Relaxed surfaces of SiFe5N6 (C2)

Miller indices refer to the conventional cell with roughly a = 9.8 Å, b = 4.4 Å, c = 6.2 Å, beta = 108.4°. A slab's termination, or an adsorbate's site, needn't be the most stable one. Unless it was free, the lattice is the bulk crystal's, which may come from another functional.

A (11-2) slab (25 Fe, 30 N and 5 Si atoms, net moment 18 μB), relaxed in r2SCAN with the first 17 atoms held:
60
Lattice="5.3496 0 0 -0.0739 9.3749 0 0 0 25.2914" pbc="T T F"
N 2.596 7.661 10.303
N -0.015 9.335 10.534
Fe 2.669 1.576 12.247
Fe -0.01 3.084 12.243
Fe 2.677 4.539 12.195
Fe -0.019 6.212 12.331
Fe 2.669 7.798 12.281
Si -0.029 9.349 12.278
N 0.825 7.928 12.817
N 0.874 1.395 12.866
N 0.874 4.552 12.864
N 3.518 6.188 12.87
N 3.676 9.333 12.854
N 3.613 3.069 13.096
Fe 0.874 4.685 14.809
Fe 3.544 6.193 14.806
Fe 0.882 7.647 14.757
N 2.091 3.029 6.693
Fe 1.022 1.581 7.248
Fe 1.043 4.403 7.399
Fe 3.566 6.105 7.386
Fe 0.897 7.666 7.408
Fe 3.539 9.311 7.401
Si 3.574 3.028 7.466
N 4.504 1.618 7.559
N 4.502 4.438 7.623
N 4.393 7.677 7.644
N 1.702 9.321 7.697
N 1.787 6.083 7.989
Fe 4.499 1.52 9.627
Fe 1.772 0.006 9.667
Fe 4.478 4.698 9.684
Si 1.778 6.223 9.732
Fe 4.427 7.82 9.67
Fe 1.891 3.104 9.87
N 2.694 1.424 10.339
N 0.002 3.079 10.306
N 2.659 4.826 10.291
N 0.134 6.208 10.312
Fe 0.966 1.519 14.841
Si 3.601 3.099 14.849
Fe 3.534 9.324 14.83
N 1.945 3.064 15.384
N 4.422 4.519 15.413
N 4.406 7.692 15.406
N 1.742 9.302 15.409
N 4.438 1.651 15.452
N 1.816 6.179 15.596
Fe 4.509 1.532 17.342
Fe 1.849 3.11 17.414
Si 1.749 6.209 17.403
Fe 4.4 7.749 17.445
Fe 1.788 9.312 17.362
Fe 4.428 4.645 17.463
N 0.033 0.107 17.762
N 2.868 1.483 17.826
N 5.312 2.985 17.817
N 2.584 4.754 17.85
N 0.062 6.206 17.796
N 2.564 7.678 17.826

A (310) slab (25 Fe, 30 N and 5 Si atoms, net moment 20.4 μB), relaxed in r2SCAN with the first 16 atoms held:
60
Lattice="6.292 0 0 1.5533 8.0544 0 0 0 25.0878" pbc="T T F"
Si 6.284 0.009 10.395
Fe 1.615 2.722 10.398
N 6.278 0.01 12.142
N 3.179 0.038 12.232
N 3.129 5.368 12.179
N 1.398 2.774 12.346
N 6.282 5.253 12.33
N 4.879 2.753 12.357
Fe 3.142 3.547 12.8
Fe 1.597 0.938 12.892
Fe 4.714 0.929 12.946
Si 6.28 3.618 12.931
Fe 1.611 6.331 12.934
Fe 4.656 6.336 12.931
N 1.571 0.923 14.715
N 3.174 3.647 14.768
N 4.723 0.879 7.348
N 1.611 0.899 7.36
N 3.056 3.647 7.415
N 6.391 3.614 7.427
N 1.562 6.119 7.372
N 4.711 6.3 7.424
Fe 3.089 7.18 7.709
Fe 6.328 7.174 7.711
Fe 3.171 1.823 7.839
Fe 6.314 1.773 7.802
Fe 4.729 4.431 7.753
Si 1.57 4.452 7.844
N 3.179 1.796 9.698
N 1.565 4.456 9.652
N 4.754 4.516 9.742
N 6.321 1.654 9.797
N 2.984 7.221 9.82
N 6.419 7.209 9.823
Fe 4.768 2.742 10.346
Fe 4.706 7.999 10.313
Fe 3.154 5.398 10.354
Fe 6.305 5.39 10.408
N 6.266 3.617 14.68
N 4.728 0.81 14.861
N 1.392 6.375 14.883
N 4.876 6.363 14.892
Fe 3.113 1.876 15.431
Fe 6.333 1.879 15.445
Fe 3.135 7.123 15.387
Fe 1.586 4.543 15.452
Fe 4.709 4.536 15.485
Si 6.279 7.227 15.463
N 6.277 7.275 17.222
N 1.536 4.451 17.327
N 3.127 7.245 17.413
N 3.326 1.963 17.478
N 6.108 1.964 17.472
N 4.723 4.406 17.493
Fe 1.57 2.578 17.6
Fe 3.125 5.445 17.647
Fe 0.036 0.134 17.762
Fe 3.117 0.131 17.762
Fe 6.288 5.486 17.751
Si 4.717 2.775 18.072

A (100) slab (15 Fe, 18 N and 3 Si atoms, net moment 12.3 μB), relaxed in r2SCAN with the first 12 atoms held:
36
Lattice="4.4109 0 0 0.0063 6.292 0 0 0 26.5806" pbc="T T F"
N 1.027 3.158 11.701
Fe 2.25 1.629 11.759
Fe 2.25 4.674 11.765
N 1.016 0.005 11.89
Si 0.024 0.008 13.322
N 3.398 1.409 13.349
Fe 4.305 3.146 13.255
N 3.413 4.891 13.328
N 1.029 0.013 14.75
N 1.107 3.112 14.808
Fe 2.224 4.692 14.831
Fe 2.245 1.576 14.88
N 3.483 1.594 7.014
N 3.295 4.737 7.274
Fe 4.24 0.027 7.388
Fe 4.239 3.156 7.385
Fe 2.278 1.587 8.561
Si 2.228 4.738 8.646
N 1.221 3.296 8.654
N 1.219 6.176 8.674
N 3.194 4.747 10.124
Fe 0.02 0 10.246
N 3.316 1.551 10.201
Fe 4.407 3.147 10.196
N 3.276 4.716 16.343
Fe 0.021 3.137 16.363
Fe 0.028 6.278 16.378
N 3.22 1.556 16.485
N 1.248 0.142 17.941
N 1.246 2.98 17.944
Si 2.268 1.563 17.977
Fe 2.214 4.704 18.062
Fe 4.295 3.147 19.193
Fe 4.302 6.269 19.194
N 3.35 1.563 19.322
N 3.444 4.71 19.457

A (111) slab (20 Fe, 24 N and 4 Si atoms, net moment 14 μB), relaxed in r2SCAN with the first 24 atoms held:
48
Lattice="5.3496 0 0 -0.0366 7.6876 0 0 0 25.2149" pbc="T T F"
N 2.633 1.945 10.195
N 4.429 4.509 10.227
Fe 0.883 5.178 10.209
Fe 2.67 7.655 10.344
Fe 4.428 2.565 10.372
N 0.826 7.12 10.478
N 0.022 1.724 11.871
Fe 1.749 2.578 11.88
N 1.723 4.513 11.863
Fe 3.536 5.053 11.883
N 3.677 7.092 11.883
Si -0.028 7.668 11.895
Fe 4.436 2.635 13.334
N 0.801 7.089 13.32
N 2.633 1.966 13.352
Fe 2.633 0.022 13.497
Fe 0.874 5.112 13.469
N 4.38 4.577 13.603
Fe 5.303 0.035 15.005
N 5.277 1.97 14.988
Fe 1.74 2.51 15.008
N 1.882 4.549 15.008
Si 3.526 5.125 15.02
N 3.54 6.869 14.996
N 0.946 7.014 7.093
N 4.689 4.51 7.169
N 2.69 1.859 7.38
Fe 4.378 2.706 7.433
Fe 0.879 5.255 7.448
Fe 2.535 0.072 7.47
Si 1.818 2.504 8.729
N 1.848 4.256 8.741
Fe 3.624 5.044 8.656
Fe 0.05 7.662 8.696
N 0.166 1.954 8.758
N 3.586 7.044 8.754
N 4.364 4.543 16.446
N 0.823 7.077 16.495
Fe 2.711 0.041 16.58
Fe 4.416 2.575 16.599
Fe 0.824 5.144 16.621
N 2.601 1.989 16.776
Si 1.5 2.752 17.815
Fe 5.072 0.148 17.858
N 1.733 4.376 18.147
Fe 3.43 5.184 18.064
N 3.463 6.937 18.12
N 0.064 1.977 18.153
